Relaxed surfaces of GaAl3Te6 (P1)

Miller indices refer to the conventional cell with roughly a = 7.3 Å, b = 7.3 Å, c = 7.3 Å, alpha = 80.4°, beta = 109.5°, gamma = 120.0°. A slab's termination, or an adsorbate's site, needn't be the most stable one. Unless it was free, the lattice is the bulk crystal's, which may come from another functional.

A (010) slab (6 Al, 2 Ga and 12 Te atoms), relaxed in r2SCAN+rVV10 with the first 6 atoms held:
20
Lattice="7.2342 0 0 -2.3172 6.8775 0 0 0 24.9872" pbc="T T F"
Ga 7.196 0.106 11.407
Te 0.107 2.652 11.448
Te 2.473 5.828 11.501
Te 3.724 2.637 13.54
Te -1.143 5.826 13.486
Al 3.577 0.094 13.582
Te -0.114 2.448 6.993
Te 2.536 6.001 7.196
Al 1.982 3.602 7.762
Te -1.247 5.971 9.189
Al -1.078 3.277 9.254
Al 1.277 6.748 9.316
Te 3.596 2.52 9.504
Te -0.017 2.539 15.478
Al 2.545 3.283 15.73
Al 4.898 6.766 15.667
Te 2.377 5.978 15.799
Ga 5.626 3.613 17.258
Te -1.067 6.028 17.788
Te 3.511 2.468 17.996

A (100) slab (9 Al, 3 Ga and 18 Te atoms), relaxed in r2SCAN+rVV10 with the first 15 atoms held:
30
Lattice="7.2342 0 0 -1.1636 7.2258 0 0 0 32.192" pbc="T T F"
Te 6.001 0.173 12.237
Al 1.314 0.429 12.962
Te 1.309 5.279 13.18
Te 4.927 3.531 14.122
Ga 3.715 5.91 14.152
Al 0.096 3.992 15.176
Te 1.226 1.584 15.375
Al 3.77 2.054 16.002
Te 3.86 7.085 16.411
Te 0.243 5.238 17.393
Te 3.684 3.443 18.287
Al 6.231 3.7 19.012
Te 0.155 1.324 19.23
Ga 2.561 1.955 20.202
Te 2.61 6.802 20.172
Te 3.474 2.159 7.239
Te -0.022 0.256 8.144
Ga 5.589 2.277 8.589
Al 2.465 0.673 9.152
Te 2.339 5.512 9.228
Al 4.761 5.954 9.925
Te 6.299 3.901 10.352
Te 2.51 2.005 11.374
Al 6.281 0.026 21.217
Te 6.062 4.777 21.437
Al 1.3 5.336 22.096
Te 2.697 3.116 22.493
Al 3.844 0.723 23.049
Te 6.295 1.144 23.501
Te 1.282 6.362 24.429

A (110) slab (9 Al, 3 Ga and 18 Te atoms), relaxed in r2SCAN+rVV10 with the first 14 atoms held:
30
Lattice="7.2342 0 0 -3.4808 12.1152 0 0 0 25.6291" pbc="T T F"
Te 4.927 7.364 10.738
Te 6.001 3.512 10.782
Te 3.86 11.586 10.947
Al 1.314 4.097 11.282
Al 0.096 8.289 11.421
Te 2.473 2.147 12.658
Te 0.243 10.476 12.72
Te 1.226 6.302 12.796
Al 3.77 7.023 13.104
Ga 4.878 3.18 13.184
Te 6.091 1.103 14.347
Te 3.684 9.367 14.39
Te 5.024 5.326 14.555
Al -1.004 9.952 14.891
Te -0.073 1.667 7.177
Al 2.112 2.135 8.381
Te 3.613 0.19 8.894
Te 1.159 8.419 9.045
Te 2.551 4.546 9.108
Al 5.968 1.115 9.383
Ga 3.2 9.348 10.145
Al 1.376 2.003 15.025
Al 6.188 3.499 16.254
Te 1.376 4.129 16.427
Te -0.096 8.03 16.421
Te -1.155 12.1 16.436
Ga 2.08 9.277 16.459
Al 4.84 0.695 16.802
Te 4.716 2.864 18.176
Te 2.659 11.048 18.155
